Relaxed structures: Cmcm CaPtO3(010) on P-3m1 MgCl2(0001)

2 cells of CaPtO3(010) on 4 of MgCl2(0001), with [100] along [1-100]; the film is strained by −0.4% and −1.7% in the plane and +1.1% along its normal. The learned potential PET-MAD placed the film on the substrate, for up to three pairs of terminations. DFT then relaxed up to 6 Å on each side of the interface, with the rest of the substrate held and the rest of the film rigid, and the same atoms of each slab alone.

The interface (20 Ca, 32 Cl, 16 Mg, 60 O and 20 Pt atoms), relaxed in r2SCAN+rVV10:
148
Lattice="0 6.261 0 -7.2295 0 0 0 0 60.48" pbc="T T F"
Cl -5.426 1.04 6.816
Cl -1.811 1.04 6.816
Cl -3.618 4.17 6.816
Cl -0.004 4.17 6.816
Mg -5.429 3.126 8.195
Mg -1.814 3.126 8.195
Mg -3.621 6.256 8.195
Mg -0.006 6.256 8.195
Cl -3.62 2.082 9.559
Cl -0.005 2.082 9.559
Cl -5.427 5.213 9.559
Cl -1.812 5.213 9.559
Cl -5.422 1.044 12.652
Cl -1.807 1.044 12.652
Cl -3.615 4.174 12.652
Cl 0 4.174 12.652
Mg -3.615 0 14.018
Mg 0 0 14.018
Mg -5.422 3.13 14.018
Mg -1.807 3.13 14.018
Cl -3.615 2.087 15.385
Cl 0 2.087 15.385
Cl -5.422 5.218 15.385
Cl -1.807 5.218 15.385
Cl -5.422 1.044 18.497
Cl -1.807 1.044 18.497
Cl -3.615 4.174 18.497
Cl 0 4.174 18.497
Mg -3.615 0 19.863
Mg 0 0 19.863
Mg -5.422 3.13 19.863
Mg -1.807 3.13 19.863
Cl -3.615 2.087 21.229
Cl 0 2.087 21.229
Cl -5.422 5.218 21.229
Cl -1.807 5.218 21.229
Cl -1.868 0.967 24.265
Cl -5.448 1.073 24.303
Cl -0.024 4.109 24.273
Cl -3.686 4.189 24.299
Mg -1.892 3.059 25.544
Mg -7.226 6.203 25.569
Mg -3.719 0.012 25.736
Mg -5.423 3.15 25.761
Cl -0.081 2.047 26.999
Cl -1.833 5.174 26.975
Cl -3.609 2.085 27.07
Cl -5.508 5.224 27.077
Ca -1.105 0.483 29.451
Ca -1.103 3.61 29.453
O -6.222 0.479 30.281
O -3.216 0.478 30.28
O -6.221 3.61 30.28
O -3.216 3.61 30.281
O -1.107 2.046 30.816
O -1.101 5.177 30.813
Pt -6.479 2.044 31.566
Pt -2.962 2.044 31.567
Pt -6.475 5.175 31.566
Pt -2.958 5.174 31.566
O -4.72 2.043 32.416
O -4.716 5.174 32.416
O -6.831 0.479 32.847
O -2.606 0.479 32.846
O -6.831 3.61 32.846
O -2.606 3.608 32.846
Ca -1.104 2.043 34.019
Ca -1.104 5.174 34.019
Ca -4.718 0.478 34.082
Ca -4.719 3.609 34.082
O -6.186 2.049 35.257
O -3.25 2.04 35.255
O -6.186 5.179 35.257
O -3.25 5.17 35.255
O -1.103 0.477 35.68
O -1.103 3.608 35.68
Pt -6.526 0.478 36.532
Pt -2.911 0.48 36.532
Pt -6.526 3.609 36.532
Pt -2.911 3.61 36.532
O -4.718 0.483 37.384
O -4.718 3.614 37.384
O -6.866 2.038 37.808
O -2.574 2.051 37.81
O -6.866 5.169 37.808
O -2.574 5.181 37.81
Ca -1.106 0.478 39.009
Ca -4.719 2.048 39.037
Ca -1.106 3.609 39.009
Ca -4.719 5.178 39.037
O -6.186 0.483 40.238
O -3.25 0.474 40.236
O -6.186 3.614 40.238
O -3.25 3.605 40.236
O -1.103 2.042 40.662
O -1.103 5.173 40.662
Pt -6.526 2.044 41.514
Pt -2.911 2.045 41.514
Pt -6.526 5.174 41.514
Pt -2.911 5.176 41.514
O -4.718 2.049 42.365
O -4.718 5.179 42.365
O -6.866 0.473 42.789
O -2.574 0.486 42.791
O -6.866 3.604 42.789
O -2.574 3.616 42.791
Ca -4.719 0.482 44.019
Ca -1.106 2.044 43.99
Ca -4.719 3.613 44.019
Ca -1.106 5.174 43.99
O -6.186 2.049 45.219
O -3.25 2.04 45.218
O -6.186 5.179 45.219
O -3.25 5.17 45.218
O -1.103 0.477 45.643
O -1.103 3.608 45.643
Pt -6.526 0.478 46.495
Pt -2.911 0.48 46.495
Pt -6.526 3.609 46.495
Pt -2.911 3.61 46.495
O -4.718 0.483 47.346
O -4.718 3.614 47.346
O -6.866 2.038 47.771
O -2.574 2.051 47.772
O -6.866 5.169 47.771
O -2.574 5.181 47.772
Ca -1.105 0.479 48.968
Ca -4.719 2.048 49.014
Ca -1.105 3.609 48.968
Ca -4.719 5.178 49.014
O -6.223 0.48 50.191
O -3.215 0.481 50.192
O -6.223 3.61 50.191
O -3.215 3.611 50.192
O -1.104 2.043 50.638
O -1.104 5.174 50.638
Pt -6.569 2.045 51.481
Pt -2.868 2.046 51.481
Pt -6.569 5.175 51.481
Pt -2.868 5.176 51.481
O -4.719 2.043 52.252
O -4.719 5.174 52.252
O -6.818 0.48 52.757
O -2.624 0.481 52.759
O -6.818 3.61 52.757
O -2.624 3.612 52.759
Ca -4.72 0.479 53.64
Ca -4.72 3.609 53.64

The strained slab of Cmcm CaPtO3(010) alone (20 Ca, 60 O and 20 Pt atoms), relaxed in r2SCAN+rVV10:
100
Lattice="0 6.261 0 -7.2295 0 0 0 0 38.4" pbc="T T F"
Ca -1.108 0.474 7.106
Ca -1.108 3.605 7.106
O -6.23 0.474 7.966
O -3.215 0.474 7.966
O -6.23 3.605 7.966
O -3.215 3.604 7.966
O -1.108 2.039 8.479
O -1.108 5.17 8.479
Pt -6.485 2.039 9.245
Pt -2.96 2.039 9.245
Pt -6.485 5.17 9.245
Pt -2.96 5.17 9.245
O -4.723 2.039 10.095
O -4.723 5.17 10.095
O -6.837 0.474 10.527
O -2.609 0.474 10.527
O -6.837 3.605 10.527
O -2.609 3.604 10.527
Ca -1.108 2.039 11.708
Ca -1.108 5.169 11.708
Ca -4.723 0.474 11.766
Ca -4.723 3.605 11.766
O -6.19 2.045 12.944
O -3.254 2.036 12.942
O -6.19 5.175 12.944
O -3.254 5.166 12.942
O -1.107 0.473 13.367
O -1.107 3.604 13.367
Pt -6.529 0.474 14.219
Pt -2.915 0.476 14.219
Pt -6.529 3.605 14.219
Pt -2.915 3.606 14.219
O -4.722 0.479 15.07
O -4.722 3.61 15.07
O -6.87 2.034 15.495
O -2.578 2.047 15.497
O -6.87 5.165 15.495
O -2.578 5.177 15.497
Ca -1.11 0.474 16.696
Ca -4.723 2.044 16.724
Ca -1.11 3.605 16.696
Ca -4.723 5.174 16.724
O -6.19 0.479 17.925
O -3.254 0.47 17.923
O -6.19 3.61 17.925
O -3.254 3.601 17.923
O -1.107 2.038 18.349
O -1.107 5.169 18.349
Pt -6.529 2.04 19.201
Pt -2.915 2.041 19.201
Pt -6.529 5.17 19.201
Pt -2.915 5.172 19.201
O -4.722 2.045 20.052
O -4.722 5.175 20.052
O -6.87 0.469 20.477
O -2.578 0.482 20.478
O -6.87 3.6 20.477
O -2.578 3.612 20.478
Ca -4.723 0.478 21.706
Ca -1.11 2.04 21.677
Ca -4.723 3.609 21.706
Ca -1.11 5.17 21.677
O -6.19 2.045 22.906
O -3.254 2.036 22.905
O -6.19 5.175 22.906
O -3.254 5.166 22.905
O -1.107 0.473 23.33
O -1.107 3.604 23.33
Pt -6.529 0.474 24.182
Pt -2.915 0.476 24.182
Pt -6.529 3.605 24.182
Pt -2.915 3.606 24.182
O -4.722 0.479 25.033
O -4.722 3.61 25.033
O -6.87 2.034 25.458
O -2.578 2.047 25.459
O -6.87 5.165 25.458
O -2.578 5.177 25.459
Ca -1.109 0.475 26.656
Ca -4.723 2.044 26.701
Ca -1.109 3.605 26.656
Ca -4.723 5.174 26.701
O -6.227 0.476 27.878
O -3.219 0.477 27.879
O -6.227 3.606 27.878
O -3.219 3.607 27.879
O -1.107 2.039 28.325
O -1.107 5.17 28.325
Pt -6.573 2.041 29.168
Pt -2.872 2.042 29.168
Pt -6.573 5.171 29.168
Pt -2.872 5.172 29.168
O -4.723 2.039 29.939
O -4.723 5.17 29.939
O -6.822 0.476 30.444
O -2.628 0.477 30.446
O -6.822 3.606 30.444
O -2.628 3.608 30.446
Ca -4.723 0.475 31.327
Ca -4.723 3.605 31.327

The interface (20 Ca, 32 Cl, 16 Mg, 60 O and 20 Pt atoms), relaxed in r2SCAN+rVV10:
148
Lattice="0 6.261 0 -7.2295 0 0 0 0 60.48" pbc="T T F"
Cl -5.426 1.04 6.957
Cl -1.811 1.04 6.957
Cl -3.618 4.17 6.957
Cl -0.004 4.17 6.957
Mg -5.429 3.126 8.335
Mg -1.814 3.126 8.335
Mg -3.621 6.256 8.335
Mg -0.006 6.256 8.335
Cl -3.62 2.082 9.7
Cl -0.005 2.082 9.7
Cl -5.427 5.213 9.7
Cl -1.812 5.213 9.7
Cl -5.422 1.044 12.793
Cl -1.807 1.044 12.793
Cl -3.615 4.174 12.793
Cl 0 4.174 12.793
Mg -3.615 0 14.159
Mg 0 0 14.159
Mg -5.422 3.13 14.159
Mg -1.807 3.13 14.159
Cl -3.615 2.087 15.525
Cl 0 2.087 15.525
Cl -5.422 5.218 15.525
Cl -1.807 5.218 15.525
Cl -5.422 1.044 18.638
Cl -1.807 1.044 18.638
Cl -3.615 4.174 18.638
Cl 0 4.174 18.638
Mg -3.615 0 20.004
Mg 0 0 20.004
Mg -5.422 3.13 20.004
Mg -1.807 3.13 20.004
Cl -3.615 2.087 21.37
Cl 0 2.087 21.37
Cl -5.422 5.218 21.37
Cl -1.807 5.218 21.37
Cl -5.433 1.02 24.421
Cl -1.79 1.109 24.447
Cl -3.595 4.147 24.42
Cl -0.006 4.242 24.448
Mg -5.463 3.117 25.721
Mg -3.567 6.244 25.715
Mg -0.035 0.06 25.885
Mg -1.76 3.188 25.882
Cl -7.199 2.136 27.209
Cl -3.66 2.105 27.153
Cl -5.363 5.236 27.155
Cl -1.829 5.266 27.206
Ca -4.473 0.648 29.718
Ca -4.47 3.778 29.716
O -5.93 2.216 30.372
O -3.006 2.216 30.377
O -5.936 5.346 30.379
O -3.013 5.346 30.372
O -0.856 0.65 30.734
O -0.856 3.782 30.734
Pt -6.374 0.65 31.646
Pt -2.569 0.651 31.645
Pt -6.373 3.782 31.645
Pt -2.569 3.78 31.645
O -4.471 0.651 32.461
O -4.471 3.782 32.461
O -6.677 2.216 32.904
O -2.266 2.216 32.904
O -6.676 5.347 32.905
O -2.265 5.346 32.904
Ca -0.856 0.651 34.143
Ca -4.473 2.217 34.09
Ca -0.856 3.781 34.143
Ca -4.47 5.347 34.09
O -3.003 0.647 35.335
O -5.939 0.656 35.336
O -5.939 3.787 35.336
O -3.003 3.778 35.335
O -0.856 2.215 35.76
O -0.856 5.346 35.76
Pt -6.278 2.217 36.612
Pt -2.664 2.218 36.612
Pt -6.278 5.347 36.612
Pt -2.664 5.348 36.612
O -4.47 2.221 37.463
O -4.47 5.352 37.463
O -6.619 0.646 37.888
O -2.327 0.659 37.89
O -6.619 3.776 37.888
O -2.327 3.789 37.89
Ca -4.472 0.655 39.117
Ca -0.858 2.217 39.089
Ca -4.472 3.786 39.117
Ca -0.858 5.347 39.089
O -5.939 2.221 40.318
O -3.003 2.212 40.316
O -3.003 5.343 40.316
O -5.939 5.352 40.318
O -0.856 0.65 40.741
O -0.856 3.781 40.741
Pt -6.278 0.651 41.594
Pt -2.664 0.653 41.594
Pt -6.278 3.782 41.594
Pt -2.664 3.783 41.594
O -4.47 0.656 42.445
O -4.47 3.787 42.445
O -6.619 2.211 42.869
O -2.327 2.224 42.871
O -6.619 5.342 42.869
O -2.327 5.354 42.871
Ca -0.858 0.651 44.07
Ca -4.472 2.221 44.098
Ca -0.858 3.782 44.07
Ca -4.472 5.351 44.098
O -3.003 0.647 45.298
O -5.939 0.656 45.299
O -5.939 3.787 45.299
O -3.003 3.778 45.298
O -0.856 2.215 45.723
O -0.856 5.346 45.723
Pt -6.278 2.217 46.575
Pt -2.664 2.218 46.575
Pt -6.278 5.347 46.575
Pt -2.664 5.348 46.575
O -4.47 2.221 47.426
O -4.47 5.352 47.426
O -6.619 0.646 47.851
O -2.327 0.659 47.852
O -6.619 3.776 47.851
O -2.327 3.789 47.852
Ca -4.472 0.656 49.034
Ca -4.472 3.786 49.034
Ca -0.858 2.217 49.091
Ca -0.858 5.347 49.091
O -5.893 2.219 50.292
O -3.05 2.219 50.292
O -5.893 5.349 50.292
O -3.05 5.35 50.292
O -0.858 0.65 50.751
O -0.858 3.781 50.751
Pt -6.198 0.655 51.547
Pt -2.746 0.654 51.548
Pt -6.198 3.785 51.547
Pt -2.746 3.784 51.548
O -4.473 0.655 52.413
O -4.473 3.786 52.413
O -6.638 2.22 52.82
O -2.311 2.222 52.825
O -6.638 5.351 52.82
O -2.311 5.353 52.825
Ca -0.857 0.657 53.504
Ca -0.857 3.787 53.504

The strained slab of Cmcm CaPtO3(010) alone (20 Ca, 60 O and 20 Pt atoms), relaxed in r2SCAN+rVV10:
100
Lattice="0 6.261 0 -7.2295 0 0 0 0 38.4" pbc="T T F"
Ca -4.469 0.657 7.331
Ca -4.469 3.787 7.331
O -5.927 2.222 7.976
O -3.012 2.222 7.976
O -5.927 5.353 7.976
O -3.012 5.352 7.976
O -0.855 0.657 8.35
O -0.855 3.787 8.35
Pt -6.373 0.657 9.252
Pt -2.566 0.656 9.252
Pt -6.373 3.787 9.252
Pt -2.566 3.787 9.252
O -4.47 0.657 10.064
O -4.47 3.787 10.064
O -6.674 2.222 10.511
O -2.265 2.222 10.511
O -6.674 5.353 10.511
O -2.265 5.352 10.511
Ca -4.47 2.222 11.698
Ca -4.47 5.353 11.698
Ca -0.854 0.656 11.754
Ca -0.854 3.787 11.754
O -5.938 0.662 12.943
O -3.001 0.653 12.942
O -5.938 3.792 12.943
O -3.001 3.783 12.942
O -0.854 2.221 13.367
O -0.854 5.351 13.367
Pt -6.277 2.222 14.219
Pt -2.662 2.223 14.219
Pt -6.277 5.352 14.219
Pt -2.662 5.354 14.219
O -4.469 2.227 15.07
O -4.469 5.357 15.07
O -6.617 0.651 15.495
O -2.325 0.664 15.496
O -6.617 3.782 15.495
O -2.325 3.794 15.496
Ca -4.47 0.661 16.724
Ca -0.857 2.222 16.696
Ca -4.47 3.791 16.724
Ca -0.857 5.352 16.696
O -5.938 2.227 17.924
O -3.001 2.218 17.923
O -3.001 5.348 17.923
O -5.938 5.357 17.924
O -0.854 0.655 18.348
O -0.854 3.786 18.348
Pt -6.277 0.657 19.2
Pt -2.662 0.658 19.2
Pt -6.277 3.787 19.2
Pt -2.662 3.789 19.2
O -4.469 0.662 20.051
O -4.469 3.792 20.051
O -6.617 2.217 20.476
O -2.325 2.229 20.478
O -6.617 5.347 20.476
O -2.325 5.36 20.478
Ca -0.857 0.657 21.677
Ca -4.47 2.226 21.705
Ca -0.857 3.787 21.677
Ca -4.47 5.356 21.705
O -5.938 0.662 22.906
O -3.001 0.653 22.904
O -5.938 3.792 22.906
O -3.001 3.783 22.904
O -0.854 2.221 23.329
O -0.854 5.351 23.329
Pt -6.277 2.222 24.182
Pt -2.662 2.223 24.182
Pt -6.277 5.352 24.182
Pt -2.662 5.354 24.182
O -4.469 2.227 25.033
O -4.469 5.357 25.033
O -6.617 0.651 25.457
O -2.325 0.664 25.459
O -6.617 3.782 25.457
O -2.325 3.794 25.459
Ca -4.47 0.661 26.64
Ca -4.47 3.792 26.64
Ca -0.857 2.222 26.697
Ca -0.857 5.353 26.697
O -5.891 2.224 27.899
O -3.049 2.225 27.899
O -5.891 5.355 27.899
O -3.049 5.355 27.899
O -0.856 0.655 28.357
O -0.856 3.786 28.357
Pt -6.197 0.66 29.154
Pt -2.744 0.659 29.155
Pt -6.197 3.79 29.154
Pt -2.744 3.79 29.155
O -4.471 0.661 30.02
O -4.471 3.791 30.02
O -6.636 2.226 30.427
O -2.309 2.227 30.431
O -6.636 5.356 30.427
O -2.309 5.358 30.431
Ca -0.855 0.662 31.111
Ca -0.855 3.792 31.111

The interface (20 Ca, 32 Cl, 16 Mg, 60 O and 20 Pt atoms), relaxed in r2SCAN+rVV10:
148
Lattice="0 6.261 0 -7.2295 0 0 0 0 64" pbc="T T F"
Cl -5.426 1.04 7.002
Cl -1.811 1.04 7.002
Cl -3.618 4.17 7.002
Cl -0.004 4.17 7.002
Mg -5.429 3.126 8.38
Mg -1.814 3.126 8.38
Mg -3.621 6.256 8.38
Mg -0.006 6.256 8.38
Cl -3.62 2.082 9.745
Cl -0.005 2.082 9.745
Cl -5.427 5.213 9.745
Cl -1.812 5.213 9.745
Cl -5.422 1.044 12.838
Cl -1.807 1.044 12.838
Cl -3.615 4.174 12.838
Cl 0 4.174 12.838
Mg -3.615 0 14.204
Mg 0 0 14.204
Mg -5.422 3.13 14.204
Mg -1.807 3.13 14.204
Cl -3.615 2.087 15.57
Cl 0 2.087 15.57
Cl -5.422 5.218 15.57
Cl -1.807 5.218 15.57
Cl -5.422 1.044 18.683
Cl -1.807 1.044 18.683
Cl -3.615 4.174 18.683
Cl 0 4.174 18.683
Mg -3.615 0 20.049
Mg 0 0 20.049
Mg -5.422 3.13 20.049
Mg -1.807 3.13 20.049
Cl -3.615 2.087 21.415
Cl 0 2.087 21.415
Cl -5.422 5.218 21.415
Cl -1.807 5.218 21.415
Cl -5.428 1.025 24.517
Cl -1.808 1.044 24.512
Cl -7.224 4.161 24.517
Cl -3.625 4.158 24.515
Mg -5.431 3.116 25.888
Mg -1.809 3.119 25.896
Mg -3.612 6.247 25.879
Mg -0.003 6.253 25.888
Cl -1.803 5.205 27.224
Cl -3.631 2.069 27.256
Cl -0.004 2.074 27.275
Cl -5.416 5.205 27.28
O -2.341 0.473 29.817
O -2.34 3.597 29.817
Pt -2.589 2.035 30.969
Pt -2.583 5.166 30.967
O -0.914 2.032 31.954
O -0.909 5.163 31.954
O -3.171 0.467 32.269
O -3.171 3.602 32.27
Ca -1.02 0.467 33.45
Ca -4.363 2.034 33.439
Ca -1.02 3.598 33.45
Ca -4.366 5.164 33.438
O -6.648 2.038 34.604
O -6.648 5.168 34.604
O -2.372 2.031 34.709
O -2.373 5.161 34.709
O -4.531 0.468 35.071
O -4.531 3.599 35.071
Pt -6.338 0.473 35.909
Pt -6.338 3.604 35.909
Pt -2.729 0.465 35.951
Pt -2.729 3.596 35.951
O -0.922 0.473 36.777
O -0.922 3.603 36.777
O -6.008 2.041 37.203
O -3.07 2.028 37.202
O -6.008 5.171 37.203
O -3.07 5.158 37.202
Ca -4.54 0.468 38.402
Ca -0.923 2.037 38.431
Ca -4.54 3.599 38.402
Ca -0.923 5.168 38.431
O -6.684 0.464 39.63
O -2.391 0.473 39.631
O -6.684 3.594 39.63
O -2.391 3.603 39.631
O -4.537 2.032 40.055
O -4.537 5.163 40.055
Pt -6.345 2.035 40.907
Pt -2.73 2.033 40.907
Pt -6.345 5.165 40.907
Pt -2.73 5.164 40.907
O -0.922 2.038 41.758
O -0.922 5.169 41.758
O -6.008 0.475 42.184
O -3.07 0.463 42.183
O -6.008 3.606 42.184
O -3.07 3.593 42.183
Ca -0.923 0.472 43.412
Ca -4.54 2.033 43.384
Ca -0.923 3.603 43.412
Ca -4.54 5.164 43.384
O -6.684 2.029 44.611
O -2.391 2.038 44.612
O -6.684 5.16 44.611
O -2.391 5.169 44.612
O -4.537 0.467 45.036
O -4.537 3.597 45.036
Pt -6.345 0.469 45.888
Pt -2.73 0.468 45.888
Pt -6.345 3.6 45.888
Pt -2.73 3.599 45.888
O -0.922 0.473 46.739
O -0.922 3.603 46.739
O -6.008 2.041 47.166
O -3.07 2.028 47.164
O -6.008 5.171 47.166
O -3.07 5.158 47.164
Ca -4.54 0.468 48.365
Ca -0.923 2.037 48.393
Ca -4.54 3.599 48.365
Ca -0.923 5.168 48.393
O -6.684 0.464 49.592
O -2.391 0.473 49.594
O -6.684 3.594 49.592
O -2.391 3.603 49.594
O -4.537 2.032 50.017
O -4.537 5.163 50.017
Pt -6.341 2.031 50.843
Pt -6.341 5.162 50.843
Pt -2.727 2.037 50.883
Pt -2.727 5.167 50.883
O -0.916 2.033 51.72
O -0.916 5.164 51.72
O -5.989 0.467 52.095
O -5.989 3.597 52.095
O -3.027 0.471 52.196
O -3.027 3.602 52.196
Ca -0.767 0.469 53.321
Ca -4.636 2.031 53.332
Ca -0.767 3.599 53.321
Ca -4.636 5.161 53.332
O -6.788 2.037 54.555
O -6.788 5.167 54.555
O -4.476 0.464 54.864
O -4.476 3.595 54.864
Pt -6.178 0.473 55.83
Pt -6.178 3.604 55.83
O -6.008 2.035 56.983
O -6.008 5.166 56.983

The strained slab of Cmcm CaPtO3(010) alone (20 Ca, 60 O and 20 Pt atoms), relaxed in r2SCAN+rVV10:
100
Lattice="0 6.261 0 -7.2295 0 0 0 0 40.32" pbc="T T F"
O -2.38 0.465 6.574
O -2.38 3.596 6.574
Pt -2.606 2.032 7.729
Pt -2.606 5.163 7.729
O -0.928 2.027 8.712
O -0.928 5.157 8.712
O -3.181 0.465 9.034
O -3.181 3.596 9.034
Ca -1.03 0.462 10.208
Ca -4.373 2.03 10.204
Ca -1.03 3.593 10.208
Ca -4.373 5.161 10.204
O -6.657 2.034 11.366
O -6.657 5.165 11.366
O -2.381 2.027 11.472
O -2.381 5.157 11.472
O -4.54 0.465 11.834
O -4.54 3.595 11.834
Pt -6.348 0.469 12.671
Pt -2.738 0.462 12.713
Pt -6.348 3.6 12.671
Pt -2.738 3.592 12.713
O -0.931 0.469 13.539
O -0.931 3.6 13.539
O -6.017 2.037 13.965
O -3.08 2.024 13.964
O -6.017 5.167 13.965
O -3.08 5.155 13.964
Ca -4.549 0.465 15.165
Ca -0.933 2.034 15.193
Ca -4.549 3.595 15.165
Ca -0.933 5.164 15.193
O -6.694 0.46 16.392
O -2.4 0.469 16.393
O -6.694 3.591 16.392
O -2.4 3.6 16.393
O -4.546 2.029 16.817
O -4.546 5.159 16.817
Pt -6.354 2.031 17.669
Pt -2.739 2.03 17.669
Pt -6.354 5.162 17.669
Pt -2.739 5.16 17.669
O -0.931 2.035 18.52
O -0.931 5.165 18.52
O -6.017 0.472 18.947
O -3.08 0.459 18.945
O -6.017 3.602 18.947
O -3.08 3.59 18.945
Ca -4.549 2.03 20.146
Ca -4.549 5.16 20.146
Ca -0.933 0.468 20.174
Ca -0.933 3.599 20.174
O -6.694 2.026 21.373
O -2.4 2.035 21.375
O -6.694 5.156 21.373
O -2.4 5.165 21.375
O -4.546 0.463 21.798
O -4.546 3.594 21.798
Pt -6.354 0.466 22.651
Pt -2.739 0.465 22.651
Pt -6.354 3.596 22.651
Pt -2.739 3.595 22.651
O -0.931 0.469 23.502
O -0.931 3.6 23.502
O -6.017 2.037 23.928
O -3.08 2.024 23.926
O -6.017 5.167 23.928
O -3.08 5.155 23.926
Ca -4.549 0.465 25.127
Ca -4.549 3.595 25.127
Ca -0.933 2.034 25.155
Ca -0.933 5.164 25.155
O -6.694 0.46 26.355
O -2.4 0.469 26.356
O -6.694 3.591 26.355
O -2.4 3.6 26.356
O -4.546 2.029 26.78
O -4.546 5.159 26.78
Pt -6.35 2.028 27.605
Pt -2.736 2.033 27.646
Pt -6.35 5.158 27.605
Pt -2.736 5.163 27.646
O -0.926 2.03 28.482
O -0.926 5.16 28.482
O -5.999 0.463 28.858
O -5.999 3.594 28.858
O -3.036 0.468 28.958
O -3.036 3.598 28.958
Ca -0.776 0.465 30.083
Ca -4.645 2.027 30.095
Ca -0.776 3.595 30.083
Ca -4.645 5.158 30.095
O -6.798 2.033 31.318
O -6.798 5.163 31.318
O -4.485 0.461 31.626
O -4.485 3.591 31.626
Pt -6.187 0.47 32.592
Pt -6.187 3.6 32.592
O -6.018 2.032 33.745
O -6.018 5.162 33.745
